Relaxed point defects in GeO2 (Pa-3)

Each is one defect in a periodic cell, named by the atoms that it adds and removes. Nearby atoms may have rearranged, and its site needn't be the most stable one. Unless it was free, the lattice is the bulk crystal's, which may come from another functional.

Ga in place of one Ge atom (GaGe35O72, charge +1), loosely relaxed in r2SCAN:
108
Lattice="0 9.3875 4.6937 9.3875 -4.6937 0 4.6937 0 -9.3875" pbc="T T T"
O 13.281 -2.965 -8.638
O 7.835 -0.719 -8.616
O 10.99 -3.083 -7.759
O 10.14 -0.731 -7.776
O 6.278 1.551 -7.799
Ge 9.414 -2.355 -7.007
Ge 7.155 0.041 -7.033
Ge 11.722 -0.006 -7.034
Ge 4.683 2.348 -7.05
O 4.017 0.666 -6.375
O 7.791 -1.603 -6.314
O 12.477 -1.621 -6.302
O 13.351 0.725 -6.341
O 8.71 0.756 -6.302
O 7.775 3.074 -6.325
O 11.018 -3.972 -5.436
O 10.139 -1.595 -5.429
O 6.325 0.728 -5.447
O 11.028 0.745 -5.418
O 5.446 3.1 -5.448
O 10.165 3.09 -5.449
O 6.249 5.536 -5.444
Ge 11.734 -2.35 -4.698
Ge 4.683 -0.009 -4.713
Ge 9.407 0.022 -4.685
Ge 7.047 2.353 -4.701
Ge 11.76 2.361 -4.664
Ge 4.692 4.687 -4.694
Ge 9.408 4.67 -4.694
Ge 7.166 6.992 -4.618
O 5.541 7.948 -4.63
O 8.652 -3.057 -4.018
O 7.78 -0.727 -3.975
O 3.965 1.604 -3.998
O 8.665 1.636 -3.977
O 3.081 3.944 -3.963
O 7.753 3.984 -3.995
O 12.424 3.968 -3.937
O 3.947 6.257 -3.936
O 8.712 6.288 -3.937
O 5.418 8.478 -3.212
O 10.971 -3.101 -3.125
O 5.416 -0.739 -3.11
O 10.12 -0.731 -3.094
O 6.303 1.612 -3.102
O 10.997 1.604 -3.074
O 5.425 3.948 -3.085
O 10.09 3.947 -3.066
O 6.343 6.256 -3.026
Ge 9.357 -2.315 -2.398
Ge 7.029 0.007 -2.371
Ge 11.722 -0.019 -2.35
Ge 4.685 2.343 -2.369
Ge 11.728 4.672 -2.362
Ge 2.349 0.019 -2.331
Ge 9.389 2.338 -2.34
Ge 7.047 4.67 -2.332
Ge 4.671 6.919 -2.306
O 8.651 0.726 -1.653
O 7.748 -1.571 -1.613
O 3.978 0.726 -1.633
O 3.067 3.056 -1.638
O 7.765 3.07 -1.623
O 3.947 5.371 -1.591
O 8.654 5.418 -1.604
O 3.079 7.74 -1.603
O 10.108 -1.629 -0.766
O 6.296 0.745 -0.751
O 1.629 0.757 -0.777
O 5.432 7.786 -0.794
O 5.386 -1.598 -0.743
O 10.984 0.722 -0.743
O 5.408 3.081 -0.738
O 10.116 3.09 -0.707
O 6.299 5.411 -0.709
Ga 9.241 -4.474 -0.1
Ge 9.368 -0.05 -0.05
Ge 6.994 -2.298 0.013
Ge 4.704 0.024 -0.001
Ge 2.342 2.326 -0.028
Ge 7.004 2.35 -0.031
Ge 4.686 4.681 0.019
Ge 9.391 4.705 0.008
Ge 2.338 7.033 -0.006
Ge 7.033 7.046 -0.017
O 8.623 1.589 0.626
O 7.74 -0.685 0.723
O 3.967 1.623 0.74
O 3.071 3.952 0.726
O 3.951 6.31 0.73
O 7.789 3.933 0.753
O 3.065 8.644 0.751
O 6.338 1.651 1.629
O 0.731 3.945 1.591
O 5.43 3.98 1.622
O 1.587 6.295 1.594
O 6.291 6.331 1.602
O 10.108 3.913 1.72
Ge 9.289 2.266 2.153
Ge 4.715 2.367 2.342
Ge 2.327 4.688 2.343
Ge 7.036 4.732 2.331
Ge 4.667 7.05 2.339
O 8.603 5.509 2.962
O 7.924 3.108 3.147
O 3.932 5.439 3.096
O 3.006 7.764 3.119
O 6.302 5.445 3.955

Ga in place of one Ge atom (GaGe79O160, charge -1), relaxed in r2SCAN:
240
Lattice="4.6937 9.3875 9.3875 9.3875 -4.6937 9.3875 4.6937 9.3875 -9.3875" pbc="T T T"
O 5.445 8.618 -7.733
O 5.425 7.758 -5.394
O 6.307 10.117 -5.422
Ge 7.041 7.038 -4.69
Ge 4.694 9.385 -4.696
Ge 7.034 11.733 -4.698
O 3.958 6.303 -3.953
O 8.655 6.307 -3.96
O 7.772 8.654 -3.959
O 8.651 11.002 -3.963
O 7.772 13.348 -3.961
O 6.309 6.307 -3.074
O 5.424 8.657 -3.071
O 10.116 8.659 -3.081
O 6.307 11.003 -3.077
Ge 2.345 4.69 -2.347
Ge 7.042 4.694 -2.344
Ge 4.693 7.039 -2.346
Ge 9.391 7.041 -2.345
Ge 7.039 9.387 -2.347
Ge 9.385 11.734 -2.347
Ge 7.045 14.087 -2.343
O 3.086 3.083 -1.621
O 3.96 5.426 -1.613
O 8.653 5.428 -1.613
O 7.772 7.773 -1.613
O 8.651 10.12 -1.614
O 7.772 12.466 -1.615
O 8.659 14.81 -1.615
O 5.429 3.08 -0.734
O 6.304 5.426 -0.732
O 10.995 5.434 -0.73
O 5.425 7.772 -0.731
O 10.117 7.775 -0.73
O 6.307 10.121 -0.732
O 10.995 10.127 -0.737
O 10.116 12.461 -0.732
Ga 0 0 0
Ge 2.341 2.326 -0.016
Ge 7.041 2.347 0
Ge 4.688 4.688 0
Ge 9.389 4.694 0.003
Ge 7.038 7.038 0
Ge 11.742 7.044 0.01
Ge 4.694 9.388 0
Ge 9.387 9.387 0
Ge 7.042 11.736 0
Ge 9.391 14.084 0
O 3.965 1.614 0.728
O 3.076 3.954 0.728
O 7.764 3.963 0.73
O 3.959 6.306 0.733
O 8.646 6.307 0.733
O 7.77 8.655 0.732
O 12.451 8.686 0.73
O 8.653 11 0.733
O 7.774 13.347 0.733
O 8.657 15.69 0.739
O 12.427 3.943 0.77
O 13.312 6.349 0.75
O 1.605 1.605 1.605
O 6.307 1.615 1.614
O 5.421 3.958 1.615
O 10.088 3.963 1.63
O 6.304 6.307 1.615
O 10.98 6.306 1.622
O 5.426 8.653 1.612
O 10.114 8.659 1.617
O 6.307 11.002 1.612
O 11.001 11.004 1.615
O 10.12 13.342 1.614
O 11.01 15.675 1.612
Ge 2.326 -0.016 2.341
Ge 4.687 2.34 2.344
Ge 9.385 2.347 2.35
Ge 7.036 4.692 2.347
Ge 11.731 4.684 2.339
Ge 4.692 7.039 2.348
Ge 9.384 7.04 2.348
Ge 14.066 7.035 2.327
Ge 7.04 9.387 2.345
Ge 11.732 9.39 2.347
Ge 9.388 11.734 2.346
Ge 7.043 14.085 2.347
Ge 11.736 14.079 2.347
Ge 9.398 16.436 2.35
O 3.953 0.727 3.077
O 8.652 0.733 3.08
O 3.075 3.076 3.077
O 7.768 3.078 3.08
O 12.47 3.072 3.101
O 3.958 5.425 3.079
O 8.645 5.429 3.084
O 13.342 5.424 3.086
O 7.771 7.774 3.079
O 12.461 7.779 3.083
O 8.655 10.121 3.079
O 13.348 10.124 3.081
O 7.775 12.467 3.077
O 12.469 12.466 3.081
O 8.659 14.812 3.082
O 12.471 17.153 3.085
O 6.303 0.734 3.958
O 11.001 0.733 3.964
O 5.422 3.078 3.96
O 10.115 3.077 3.967
O 6.304 5.425 3.961
O 10.999 5.424 3.964
O 5.427 7.773 3.959
O 10.118 7.773 3.962
O 14.809 7.773 3.955
O 6.307 10.12 3.953
O 11.003 10.121 3.962
O 10.123 12.466 3.961
O 11.006 14.808 3.967
Ge 4.688 -0.001 4.69
Ge 9.387 0.001 4.694
Ge 7.037 2.347 4.693
Ge 11.735 2.347 4.697
Ge 4.691 4.695 4.696
Ge 9.387 4.694 4.693
Ge 7.04 7.042 4.697
Ge 11.735 7.04 4.69
Ge 9.388 9.387 4.694
Ge 14.084 9.387 4.691
Ge 7.04 11.735 4.69
Ge 11.738 11.735 4.694
Ge 9.388 14.081 4.693
Ge 14.087 14.082 4.697
O 7.769 -0.726 5.42
O 8.652 1.615 5.426
O 7.772 3.96 5.425
O 12.468 3.962 5.434
O 3.966 6.309 5.432
O 8.658 6.308 5.425
O 13.348 6.309 5.428
O 7.776 8.658 5.423
O 12.471 8.656 5.426
O 8.66 11.005 5.42
O 13.353 11.003 5.427
O 7.773 13.349 5.423
O 12.472 13.348 5.429
O 6.304 -3.072 6.302
O 10.116 -0.73 6.305
O 6.306 1.616 6.306
O 11 1.615 6.31
O 5.427 3.957 6.306
O 10.12 3.961 6.308
O 6.314 6.302 6.304
O 11.004 6.308 6.308
O 5.434 8.657 6.301
O 10.13 8.653 6.303
O 14.817 8.656 6.308
O 6.306 11.01 6.286
O 11.007 11.004 6.307
O 15.699 11.005 6.31
O 10.123 13.349 6.307
O 14.822 13.354 6.31
Ge 9.377 -2.355 7.037
Ge 7.039 0.002 7.04
Ge 9.387 2.347 7.041
Ge 7.043 4.692 7.04
Ge 11.735 4.694 7.042
Ge 9.391 7.042 7.04
Ge 14.083 7.043 7.039
Ge 7.044 9.398 7.048
Ge 11.738 9.39 7.04
Ge 9.391 11.735 7.037
Ge 14.088 11.741 7.043
Ge 16.449 14.097 7.047
Ge 4.709 7.047 7.06
O 7.765 -1.593 7.775
O 8.654 0.739 7.773
O 7.774 3.078 7.772
O 12.468 3.079 7.775
O 8.661 5.423 7.77
O 13.349 5.429 7.775
O 7.795 7.776 7.765
O 12.471 7.775 7.772
O 8.687 10.118 7.757
O 13.354 10.123 7.772
O 12.468 12.467 7.773
O 17.17 12.476 7.782
O 10.118 -1.608 8.648
O 5.463 7.733 8.637
O 6.348 10.138 8.617
O 11.001 0.734 8.654
O 10.122 3.082 8.654
O 6.324 5.395 8.657
O 11.005 5.427 8.655
O 10.129 7.774 8.654
O 14.816 7.776 8.654
O 11.011 10.119 8.657
O 15.699 10.128 8.659
O 14.81 12.468 8.658
Ge 9.384 -0.002 9.387
Ge 7.041 2.347 9.387
Ge 11.733 2.345 9.387
Ge 9.388 4.695 9.387
Ge 7.033 7.038 9.377
Ge 11.736 7.043 9.387
Ge 9.386 9.387 9.384
Ge 14.087 9.393 9.387
Ge 16.434 11.755 9.403
O 8.659 1.621 10.119
O 7.78 3.955 10.124
O 12.468 3.961 10.119
O 8.658 6.306 10.117
O 13.35 6.31 10.118
O 7.779 8.648 10.117
O 12.472 8.656 10.119
O 13.346 11.002 10.122
O 10.116 -0.728 11.002
O 11.003 1.616 11.002
O 10.123 3.961 11.001
O 11.003 6.308 11
O 10.122 8.653 11
O 14.815 8.656 11
O 15.689 10.999 11.008
Ge 11.73 -0.005 11.73
Ge 9.39 2.347 11.734
Ge 11.736 4.694 11.734
Ge 9.384 7.04 11.732
Ge 14.082 7.042 11.733
Ge 11.733 9.388 11.731
O 12.467 3.079 12.464
O 8.659 5.423 12.468
O 13.351 5.424 12.458
O 12.466 7.775 12.462
O 11.003 0.733 13.348
O 10.124 3.08 13.35
O 11.003 5.428 13.346
O 10.12 7.774 13.347
O 14.817 7.779 13.34
Ge 11.741 2.349 14.085
Ge 14.081 4.697 14.083
Ge 11.734 7.044 14.077
O 12.468 3.964 14.809
O 13.35 6.324 14.781
O 13.331 5.464 17.12
